Relaxed structures: Fm-3m Pt(100) on I4/mmm Sr3Ti2O7(001)

10 cells of Pt(100) on 5 of Sr3Ti2O7(001), with [021] along [2-10]; the film is strained by −1.0% and −1.0% in the plane and +1.7% along its normal. The learned potential PET-MAD placed the film on the substrate, for up to three pairs of terminations. DFT then relaxed up to 6 Å on each side of the interface, with the rest of the substrate held and the rest of the film rigid, and the same atoms of each slab alone.

The interface (O70Pt60Sr30Ti20), relaxed in r2SCAN+rVV10:
180
Lattice="3.896 7.7921 0 -7.7921 3.896 0 0 0 44.8" pbc="T T F"
O -3.9 3.893 7.207
O -0.004 3.893 7.207
O -3.9 7.789 7.207
O -0.004 7.789 7.207
O 3.892 7.789 7.207
Sr -1.94 1.952 7.408
Sr -5.836 5.848 7.408
Sr -1.94 5.848 7.408
Sr 1.956 5.848 7.408
Sr -1.94 9.744 7.408
Ti -7.787 3.898 9.117
Ti -3.891 3.898 9.117
Ti 0.005 3.898 9.117
Ti -3.891 7.794 9.117
Ti 0.005 7.794 9.117
O -0.001 1.946 9.156
O -5.845 3.894 9.156
O -1.949 3.894 9.156
O 1.947 3.894 9.156
O -3.897 5.842 9.156
O -0.001 5.842 9.156
O -1.949 7.79 9.156
O 1.947 7.79 9.156
O -3.897 9.738 9.156
O -0.001 9.738 9.156
Sr -1.943 1.949 11.139
O -3.898 3.894 11.124
O -0.002 3.894 11.124
Sr -5.839 5.845 11.139
Sr -1.943 5.845 11.139
Sr 1.953 5.845 11.139
O -3.898 7.79 11.124
O -0.002 7.79 11.124
O 3.894 7.79 11.124
Sr -1.943 9.741 11.139
Ti 0 0 13.093
O -3.896 1.948 13.064
O 0 1.948 13.064
O -5.844 3.896 13.064
Ti -3.896 3.896 13.093
O -1.948 3.896 13.064
Ti 0 3.896 13.093
O 1.948 3.896 13.064
O -3.896 5.844 13.064
O 0 5.844 13.064
Ti -3.896 7.792 13.093
O -1.948 7.792 13.064
Ti 0 7.792 13.093
O 1.948 7.792 13.064
O -3.896 9.74 13.064
Sr -1.948 1.948 14.861
Sr -5.844 5.844 14.861
Sr -1.948 5.844 14.861
Sr 1.948 5.844 14.861
Sr -1.948 9.74 14.861
O 0 0 15.05
O -3.896 3.896 15.05
O 0 3.896 15.05
O -3.896 7.792 15.05
O 0 7.792 15.05
O -1.948 1.948 17.336
O -5.844 5.844 17.336
O -1.948 5.844 17.336
O 1.948 5.844 17.336
O -1.948 9.74 17.336
Sr 0 0 17.525
Sr -3.896 3.896 17.525
Sr 0 3.896 17.525
Sr -3.896 7.792 17.525
Sr 0 7.792 17.525
O -3.896 1.948 19.323
Ti -1.948 1.948 19.293
O 0 1.948 19.323
O -5.844 3.896 19.323
O -1.948 3.896 19.323
O 1.948 3.896 19.323
Ti -5.844 5.844 19.293
O -3.896 5.844 19.323
Ti -1.948 5.844 19.293
O 0 5.844 19.323
Ti 1.948 5.844 19.293
O -1.948 7.792 19.323
O 1.948 7.792 19.323
O -3.896 9.74 19.323
Ti -1.948 9.74 19.293
O -1.948 5.844 21.225
Sr -0.001 -0.001 21.261
O -1.964 1.942 21.281
Sr -3.88 3.91 21.279
Sr -0.016 3.913 21.279
O 1.955 5.828 21.281
O -5.85 5.859 21.281
Sr -3.882 7.775 21.279
Sr -0.017 7.777 21.279
O -1.933 9.747 21.281
Ti -1.942 1.962 23.224
O 0.008 1.956 23.195
O -5.837 3.889 23.195
O -1.955 3.882 23.186
Ti -5.831 5.836 23.224
O 0.014 5.837 23.185
O -3.91 5.851 23.186
Ti 1.932 5.851 23.224
O -1.941 7.806 23.184
O 1.941 7.8 23.194
O -3.903 9.733 23.195
Ti -1.957 9.725 23.225
O -3.896 1.948 23.294
O 1.948 3.896 23.294
Ti -1.949 5.844 23.278
Sr -0.001 0.001 24.889
Sr -3.875 3.881 25.067
Sr 0.014 3.919 25.067
O -1.947 5.846 25.078
Sr -3.912 7.769 25.068
Sr -0.024 7.806 25.067
O -1.854 1.977 25.217
O -5.815 5.751 25.217
O 1.917 5.937 25.216
O -2.041 9.709 25.216
Pt -1.315 1.607 27.212
Pt -6.188 5.21 27.212
Pt 2.29 6.478 27.21
Pt -2.584 10.085 27.21
Pt 1.946 3.896 27.881
Pt -0.002 9.74 27.88
Pt -0.787 4.288 27.952
Pt -3.507 4.681 27.952
Pt -0.393 7.007 27.952
Pt -3.113 7.401 27.952
Pt 3.895 7.79 28.981
Pt 0.356 2.549 29.65
Pt -5.243 3.537 29.652
Pt 1.344 8.15 29.651
Pt -4.257 9.136 29.653
Pt -2.325 3.046 29.764
Pt 0.847 5.469 29.765
Pt -4.748 6.218 29.764
Pt -1.575 8.641 29.765
Pt -1.95 5.844 29.863
Pt -1.155 1.51 31.668
Pt 1.945 3.895 31.682
Pt -0.772 4.239 31.705
Pt -3.555 4.665 31.705
Pt -6.284 5.048 31.668
Pt 2.383 6.639 31.669
Pt -0.346 7.022 31.706
Pt -3.129 7.447 31.706
Pt -0.002 9.739 31.682
Pt -2.745 10.177 31.669
Pt 0.387 2.726 33.671
Pt -2.34 3.116 33.671
Pt -5.067 3.506 33.671
Pt 0.777 5.454 33.671
Pt -1.95 5.843 33.671
Pt -4.678 6.233 33.671
Pt 3.894 7.791 33.671
Pt 1.166 8.181 33.671
Pt -1.561 8.57 33.671
Pt -4.288 8.96 33.671
Pt -1.171 1.557 35.662
Pt 1.946 3.895 35.662
Pt -0.782 4.285 35.662
Pt -3.509 4.674 35.662
Pt -6.236 5.064 35.662
Pt 2.335 6.622 35.662
Pt -0.392 7.012 35.662
Pt -3.119 7.401 35.662
Pt -0.002 9.739 35.662
Pt -2.73 10.129 35.662
Pt -0.001 0.001 37.604
Pt 0.388 2.728 37.604
Pt -2.339 3.118 37.604
Pt -5.066 3.507 37.604
Pt 0.778 5.455 37.604
Pt -1.949 5.845 37.604
Pt -4.677 6.234 37.604
Pt 1.168 8.182 37.604
Pt -1.56 8.572 37.604
Pt -4.287 8.962 37.604

The strained slab of Fm-3m Pt(100) alone (Pt60), relaxed in r2SCAN+rVV10:
60
Lattice="3.896 7.7921 0 -7.7921 3.896 0 0 0 23.04" pbc="T T F"
Pt -1.173 1.56 6.617
Pt 1.944 3.897 6.617
Pt -0.783 4.287 6.617
Pt -3.511 4.676 6.617
Pt -6.238 5.066 6.617
Pt 2.333 6.624 6.617
Pt -0.394 7.014 6.617
Pt -3.121 7.403 6.617
Pt -0.004 9.741 6.617
Pt -2.731 10.13 6.617
Pt 0.385 2.727 8.559
Pt -2.342 3.117 8.559
Pt -5.069 3.506 8.559
Pt 0.775 5.454 8.559
Pt -1.953 5.844 8.559
Pt -4.68 6.233 8.559
Pt 3.892 7.792 8.559
Pt 1.164 8.181 8.559
Pt -1.563 8.571 8.559
Pt -4.29 8.961 8.559
Pt -1.174 1.556 10.536
Pt 1.943 3.894 10.536
Pt -0.784 4.283 10.536
Pt -3.511 4.673 10.536
Pt -6.239 5.062 10.536
Pt 2.333 6.621 10.536
Pt -0.394 7.01 10.537
Pt -3.122 7.4 10.536
Pt -0.005 9.738 10.537
Pt -2.732 10.127 10.536
Pt 0.385 2.723 12.512
Pt -2.342 3.113 12.512
Pt -5.069 3.503 12.512
Pt 0.775 5.451 12.512
Pt -1.953 5.84 12.512
Pt -4.68 6.23 12.512
Pt 3.892 7.788 12.512
Pt 1.164 8.178 12.512
Pt -1.563 8.568 12.512
Pt -4.29 8.957 12.512
Pt -1.173 1.554 14.504
Pt 1.943 3.892 14.504
Pt -0.784 4.282 14.504
Pt -3.511 4.671 14.504
Pt -6.238 5.061 14.504
Pt 2.333 6.619 14.504
Pt -0.394 7.009 14.504
Pt -3.121 7.399 14.504
Pt -0.005 9.736 14.504
Pt -2.732 10.126 14.504
Pt 0.386 2.725 16.446
Pt -2.341 3.115 16.446
Pt -5.068 3.504 16.446
Pt 0.776 5.452 16.446
Pt -1.952 5.842 16.446
Pt -4.679 6.232 16.446
Pt 3.893 7.79 16.446
Pt 1.165 8.18 16.446
Pt -1.562 8.569 16.446
Pt -4.289 8.959 16.446
